Relaxed structures: Pmmn Cu3Sn(100) on P-6m2 ZrTe(10-11)

3 cells of Cu3Sn(100) on 4 of ZrTe(10-11), with [010] along [2-1-1-3]; the film is strained by −0.2% and −1.1% in the plane and +0.9% along its normal. The learned potential PET-MAD placed the film on the substrate, for up to three pairs of terminations. DFT then relaxed up to 6 Å on each side of the interface, with the rest of the substrate held and the rest of the film rigid, and the same atoms of each slab alone.

The interface (54 Cu, 18 Sn, 20 Te and 20 Zr atoms), relaxed in r2SCAN+rVV10:
112
Lattice="1.8927 5.0745 0 -13.2488 5.0745 0 0 0 38.4" pbc="T T F"
Te -9.466 3.917 7.214
Te -5.681 3.917 7.214
Te -1.895 3.917 7.214
Te -11.359 8.992 7.214
Zr -3.786 1.85 7.965
Zr 0 1.85 7.965
Zr -9.464 6.924 7.965
Zr -5.678 6.924 7.965
Te -1.892 0.879 9.888
Te -11.355 5.954 9.888
Te -7.57 5.954 9.888
Te -3.785 5.954 9.888
Zr -9.463 3.757 10.2
Zr -5.677 3.757 10.2
Zr -1.892 3.757 10.2
Zr -11.355 8.832 10.2
Te -7.571 3.023 12.362
Te -3.785 3.023 12.362
Te 0 3.023 12.362
Te -9.464 8.098 12.362
Zr -1.893 0.839 12.779
Zr -11.356 5.913 12.779
Zr -7.571 5.913 12.779
Zr -3.785 5.913 12.779
Te -9.454 5.18 14.834
Te 0.005 0.109 14.866
Te -5.679 5.163 14.882
Te -1.91 5.16 14.873
Zr -7.578 2.969 15.294
Zr -3.807 2.954 15.325
Zr 0.003 2.986 15.288
Zr -9.439 8.069 15.254
Te -11.31 7.385 17.309
Te -5.722 2.227 17.426
Te -1.875 2.212 17.362
Te -7.595 7.32 17.353
Zr -9.602 5.088 17.729
Zr -13.123 5.138 17.825
Zr -5.741 5.093 17.841
Zr -1.899 5.077 17.799
Cu -2.193 1.463 20.01
Sn -3.802 3.841 20.033
Cu -7.259 7.905 20.046
Cu -11.134 4.823 20.09
Cu -10.052 7.452 20.12
Cu -6.489 3.234 20.172
Sn -8.194 5.327 20.223
Sn 0.474 1.907 20.253
Cu -1.129 4.17 20.295
Cu -2.759 6.303 20.287
Cu 1.44 4.39 20.366
Cu -5.598 5.917 20.391
Cu -3.497 2.242 22.316
Cu -9.852 5.943 22.338
Sn -8.759 8.445 22.314
Cu -1.005 2.647 22.38
Cu -7.944 3.786 22.369
Cu -5.372 4.299 22.373
Cu -2.611 4.685 22.387
Cu -12.373 5.426 22.42
Cu -7.055 6.336 22.413
Sn -4.299 6.809 22.44
Cu -11.443 7.95 22.377
Sn 0.061 5.16 22.48
Cu -6.584 3.32 24.542
Cu -10.984 4.962 24.526
Cu -5.65 5.82 24.534
Cu -2.74 6.178 24.531
Cu -10.035 7.48 24.508
Cu -7.217 7.859 24.507
Cu -11.583 9.511 24.545
Cu -2.161 1.666 24.556
Sn 0.53 1.986 24.562
Sn -3.892 3.723 24.566
Cu -1.215 4.112 24.557
Sn -8.323 5.373 24.57
Cu -3.539 2.098 26.7
Cu -1.041 2.62 26.714
Cu -7.955 3.79 26.7
Cu -5.457 4.312 26.714
Cu -2.589 4.667 26.698
Sn 0.083 5.089 26.665
Cu -12.371 5.481 26.7
Cu -9.873 6.003 26.714
Cu -7.005 6.358 26.698
Sn -4.334 6.781 26.665
Cu -11.422 8.05 26.698
Sn -8.75 8.472 26.665
Cu -2.152 1.528 28.85
Sn 0.553 1.99 28.834
Cu -6.568 3.219 28.85
Sn -3.863 3.681 28.834
Cu -1.156 4.164 28.849
Cu 1.579 4.497 28.834
Cu -10.984 4.911 28.85
Sn -8.279 5.373 28.834
Cu -5.572 5.856 28.849
Cu -2.837 6.189 28.834
Cu -9.988 7.547 28.849
Cu -7.254 7.88 28.834
Cu -3.558 2.091 30.922
Cu -1.014 2.61 30.917
Cu -7.974 3.782 30.922
Cu -5.43 4.302 30.917
Cu -2.591 4.695 30.916
Cu -12.39 5.474 30.922
Cu -9.846 5.993 30.917
Cu -7.007 6.387 30.916
Cu -11.423 8.078 30.916
Sn 0.072 5.093 31.253
Sn -4.344 6.784 31.253
Sn -8.76 8.476 31.253

The strained slab of Pmmn Cu3Sn(100) alone (54 Cu and 18 Sn atoms), relaxed in r2SCAN+rVV10:
72
Lattice="1.8927 5.0745 0 -13.2488 5.0745 0 0 0 25.6" pbc="T T F"
Sn 0.553 1.996 7.164
Sn -3.864 3.688 7.164
Sn -8.281 5.379 7.164
Cu -2.136 1.615 7.476
Cu -6.554 3.306 7.476
Cu -1.206 4.091 7.478
Cu 1.646 4.474 7.483
Cu -10.969 4.997 7.476
Cu -5.623 5.783 7.478
Cu -2.77 6.166 7.483
Cu -10.038 7.474 7.478
Cu -7.188 7.858 7.482
Cu -3.537 2.186 9.557
Cu -0.952 2.587 9.569
Cu -7.954 3.877 9.557
Cu -5.369 4.279 9.569
Cu -2.638 4.616 9.557
Sn 0.072 5.096 9.556
Cu -12.37 5.569 9.557
Cu -9.785 5.97 9.569
Cu -7.055 6.307 9.557
Sn -4.344 6.787 9.556
Cu -11.471 7.999 9.557
Sn -8.76 8.478 9.557
Cu -2.16 1.617 11.701
Cu -6.576 3.308 11.701
Cu -1.216 4.114 11.702
Cu 1.658 4.474 11.694
Cu -10.993 5 11.701
Cu -5.633 5.806 11.702
Cu -2.758 6.166 11.694
Cu -10.049 7.497 11.703
Cu -7.174 7.857 11.695
Sn 0.523 2.01 11.758
Sn -3.893 3.702 11.758
Sn -8.31 5.393 11.758
Sn 0.086 5.093 13.838
Sn -4.33 6.785 13.838
Sn -8.746 8.476 13.838
Cu -3.535 2.102 13.873
Cu -1.037 2.624 13.888
Cu -7.951 3.794 13.873
Cu -5.454 4.316 13.888
Cu -2.586 4.671 13.872
Cu -12.368 5.485 13.873
Cu -9.87 6.008 13.888
Cu -7.002 6.362 13.872
Cu -11.418 8.054 13.872
Cu -2.148 1.532 16.023
Sn 0.557 1.994 16.007
Cu -6.564 3.223 16.023
Sn -3.859 3.685 16.007
Cu -1.152 4.168 16.023
Cu 1.583 4.501 16.008
Cu -10.981 4.915 16.023
Sn -8.276 5.377 16.007
Cu -5.568 5.86 16.023
Cu -2.833 6.193 16.008
Cu -9.985 7.551 16.023
Cu -7.25 7.885 16.008
Cu -3.554 2.095 18.095
Cu -1.01 2.615 18.09
Cu -7.97 3.786 18.095
Cu -5.426 4.306 18.09
Cu -2.587 4.7 18.089
Cu -12.386 5.478 18.095
Cu -9.842 5.997 18.09
Cu -7.003 6.391 18.089
Cu -11.419 8.083 18.089
Sn 0.076 5.097 18.427
Sn -4.34 6.788 18.427
Sn -8.757 8.48 18.427
